Relaxed structures: P-3m1 Ba3MgNb2O9(0001) on P63/mmc WSe2(0001)

2 cells of Ba3MgNb2O9(0001) on 6 of WSe2(0001), with [2-1-10] along [1-100]; the film is strained by −0.8% and −0.8% in the plane and +0.6% along its normal. The learned potential PET-MAD placed the film on the substrate, for up to three pairs of terminations. DFT then relaxed up to 6 Å on each side of the interface, with the rest of the substrate held and the rest of the film rigid, and the same atoms of each slab alone.

The interface (18 Ba, 6 Mg, 12 Nb, 54 O, 48 Se and 24 W atoms), relaxed in r2SCAN+rVV10:
162
Lattice="0 5.7146 0 -9.8979 0 0 0 0 60.48" pbc="T T F"
Se -8.242 0.946 7.286
Se -4.942 0.946 7.286
Se -1.643 0.946 7.286
Se -9.892 3.803 7.286
Se -6.592 3.803 7.286
Se -3.293 3.803 7.286
W -9.894 1.898 8.95
W -6.595 1.898 8.95
W -3.296 1.898 8.95
W -8.245 4.755 8.95
W -4.945 4.755 8.95
W -1.646 4.755 8.95
Se -8.245 0.945 10.61
Se -4.945 0.945 10.61
Se -1.646 0.945 10.61
Se -9.894 3.803 10.61
Se -6.595 3.803 10.61
Se -3.296 3.803 10.61
Se -6.599 1.905 13.926
Se -3.299 1.905 13.926
Se 0 1.905 13.926
Se -8.248 4.762 13.926
Se -4.949 4.762 13.926
Se -1.65 4.762 13.926
W -8.248 0.952 15.592
W -4.949 0.952 15.592
W -1.65 0.952 15.592
W -6.599 3.81 15.592
W -3.299 3.81 15.592
W 0 3.81 15.592
Se -6.599 1.905 17.259
Se -3.299 1.905 17.259
Se 0 1.905 17.259
Se -8.248 4.762 17.259
Se -4.949 4.762 17.259
Se -1.65 4.762 17.259
Se -8.248 0.952 20.468
Se -4.949 0.952 20.468
Se -1.65 0.952 20.468
Se -6.599 3.81 20.468
Se -3.299 3.81 20.468
Se 0 3.81 20.468
W -6.599 1.905 22.134
W -3.299 1.905 22.134
W 0 1.905 22.134
W -8.248 4.762 22.134
W -4.949 4.762 22.134
W -1.65 4.762 22.134
Se -8.248 0.952 23.8
Se -4.949 0.952 23.8
Se -1.65 0.952 23.8
Se -6.599 3.81 23.8
Se -3.299 3.81 23.8
Se 0 3.81 23.8
Se -6.611 1.934 27.081
Se -3.302 1.936 27.085
Se -0.006 1.935 27.081
Se -8.267 4.793 27.076
Se -4.954 4.794 27.079
Se -1.654 4.786 27.08
W -8.264 0.975 28.75
W -4.957 0.983 28.742
W -1.647 0.971 28.744
W -6.617 3.85 28.737
W -3.301 3.847 28.752
W -0.01 3.838 28.757
Se -6.622 1.946 30.4
Se -3.289 1.937 30.403
Se -0.001 1.934 30.424
Se -8.266 4.796 30.426
Se -4.963 4.782 30.408
Se -1.653 4.785 30.431
Mg -4.942 1.016 32.765
O -6.634 0.855 33.515
O -4.277 2.6 33.47
O -3.943 5.365 33.525
Ba -1.527 0.995 33.569
O -8.983 2.394 33.612
O -1.719 3.708 33.602
Ba -6.751 3.836 33.639
O -9.136 5.329 33.64
Nb -8.282 0.971 34.553
Nb -3.269 3.861 34.552
O -2.542 2.37 35.84
Ba -0.007 3.836 35.831
O -0.022 1.017 35.885
O -7.38 2.406 35.878
O -4.983 3.885 35.856
O -7.434 5.251 35.89
O -2.46 5.253 35.864
Ba -4.961 0.988 35.997
Nb -6.613 3.842 37.145
Nb -1.647 0.984 37.155
O -3.264 0.986 38.203
O -5.801 2.447 38.199
O -0.858 2.381 38.201
O -8.213 3.843 38.203
O -5.808 5.238 38.201
O -0.852 5.304 38.199
Ba -8.258 0.985 38.258
Ba -3.309 3.842 38.258
Mg -4.958 0.985 39.436
Mg -0.009 3.842 39.436
Ba -1.66 0.985 40.615
Ba -6.609 3.842 40.615
O -6.649 0.982 40.673
O -9.061 2.38 40.672
O -4.112 2.447 40.673
O -1.7 3.84 40.673
O -4.112 5.237 40.672
O -9.061 5.305 40.673
Nb -8.259 0.984 41.72
Nb -3.31 3.841 41.72
Ba -4.959 0.985 42.993
O -0.009 0.983 42.99
O -7.435 2.413 42.996
O -2.484 2.412 42.992
O -4.958 3.841 42.99
Ba -0.01 3.842 42.993
O -7.433 5.269 42.992
O -2.486 5.271 42.996
Nb -1.659 0.984 44.265
Nb -6.608 3.841 44.265
O -3.264 0.986 45.316
O -5.801 2.447 45.311
O -0.858 2.381 45.314
O -8.213 3.843 45.316
O -5.808 5.238 45.314
O -0.852 5.304 45.311
Ba -8.258 0.985 45.37
Ba -3.309 3.842 45.37
Mg -4.958 0.985 46.549
Mg -0.009 3.842 46.549
Ba -1.66 0.985 47.727
Ba -6.609 3.842 47.727
O -6.649 0.982 47.785
O -9.061 2.38 47.784
O -4.112 2.447 47.785
O -1.7 3.84 47.785
O -4.112 5.237 47.784
O -9.061 5.305 47.785
Nb -3.323 3.844 48.839
Nb -8.254 0.986 48.851
Ba -0.013 3.844 49.957
O -9.872 0.985 50.144
Ba -4.953 0.986 50.144
O -7.472 2.408 50.109
O -2.455 2.43 50.139
O -4.943 3.843 50.091
O -2.452 5.246 50.142
O -7.473 5.274 50.108
Nb -1.715 0.989 51.442
Nb -6.572 3.843 51.42
O -3.285 0.976 52.341
O -5.782 2.45 52.316
O -5.793 5.237 52.324
Ba -8.077 0.986 52.371
O -8.179 3.829 52.545
Ba -3.464 3.85 52.477
O -0.892 2.354 52.56
O -0.875 5.343 52.556
Mg -0.013 3.845 53.149

The strained slab of P-3m1 Ba3MgNb2O9(0001) alone (18 Ba, 6 Mg, 12 Nb and 54 O atoms), relaxed in r2SCAN+rVV10:
90
Lattice="0 5.7146 0 -9.8979 0 0 0 0 33.6" pbc="T T F"
Mg -4.937 1.026 6.636
O -4.201 2.606 7.198
O -6.66 0.917 7.257
Ba -1.499 1 7.325
O -3.953 5.34 7.281
Ba -6.777 3.844 7.423
O -9.02 2.396 7.454
O -1.681 3.756 7.451
O -9.11 5.322 7.471
Nb -3.253 3.864 8.346
Nb -8.281 0.982 8.363
O -2.539 2.371 9.636
Ba -0.007 3.844 9.643
O -4.982 3.872 9.64
O -0.017 1.012 9.697
O -7.372 2.414 9.681
O -7.402 5.265 9.685
O -2.477 5.27 9.664
Ba -4.95 0.99 9.821
Nb -6.606 3.847 10.941
Nb -1.639 0.989 10.951
O -3.257 0.991 12.004
O -0.852 2.386 12.002
O -5.794 2.452 12
O -8.206 3.849 12.004
O -5.801 5.243 12.002
O -0.845 5.309 12
Ba -8.252 0.99 12.059
Ba -3.303 3.847 12.059
Mg -4.951 0.99 13.238
Mg -0.002 3.847 13.238
Ba -1.653 0.991 14.416
Ba -6.602 3.848 14.416
O -6.643 0.988 14.474
O -9.054 2.385 14.473
O -4.106 2.453 14.474
O -1.694 3.845 14.474
O -4.106 5.243 14.473
O -9.055 5.31 14.474
Nb -8.252 0.989 15.521
Nb -3.303 3.846 15.521
Ba -4.953 0.991 16.794
O -0.003 0.989 16.791
O -7.428 2.419 16.797
O -2.478 2.417 16.793
O -4.952 3.846 16.791
Ba -0.004 3.848 16.794
O -7.427 5.275 16.793
O -2.479 5.276 16.797
Nb -1.653 0.989 18.067
Nb -6.601 3.846 18.067
O -3.257 0.991 19.117
O -0.852 2.386 19.115
O -5.794 2.452 19.112
O -8.206 3.849 19.117
O -5.801 5.243 19.115
O -0.845 5.309 19.112
Ba -8.252 0.99 19.172
Ba -3.303 3.847 19.172
Mg -4.951 0.99 20.35
Mg -0.002 3.847 20.35
Ba -1.653 0.991 21.528
Ba -6.602 3.848 21.528
O -6.643 0.988 21.586
O -9.054 2.385 21.586
O -4.106 2.453 21.586
O -1.694 3.845 21.586
O -4.106 5.243 21.586
O -9.055 5.31 21.586
Nb -3.317 3.849 22.64
Nb -8.247 0.991 22.652
Ba -0.006 3.849 23.758
O -9.865 0.99 23.945
Ba -4.947 0.992 23.945
O -7.466 2.413 23.91
O -2.448 2.436 23.941
O -4.936 3.849 23.892
O -7.467 5.28 23.909
O -2.446 5.252 23.943
Nb -1.708 0.995 25.243
Nb -6.566 3.848 25.221
O -3.279 0.981 26.142
O -5.775 2.456 26.117
O -5.787 5.242 26.125
Ba -8.07 0.992 26.172
O -8.172 3.834 26.346
Ba -3.457 3.855 26.278
O -0.886 2.359 26.361
O -0.869 5.348 26.357
Mg -0.006 3.851 26.95
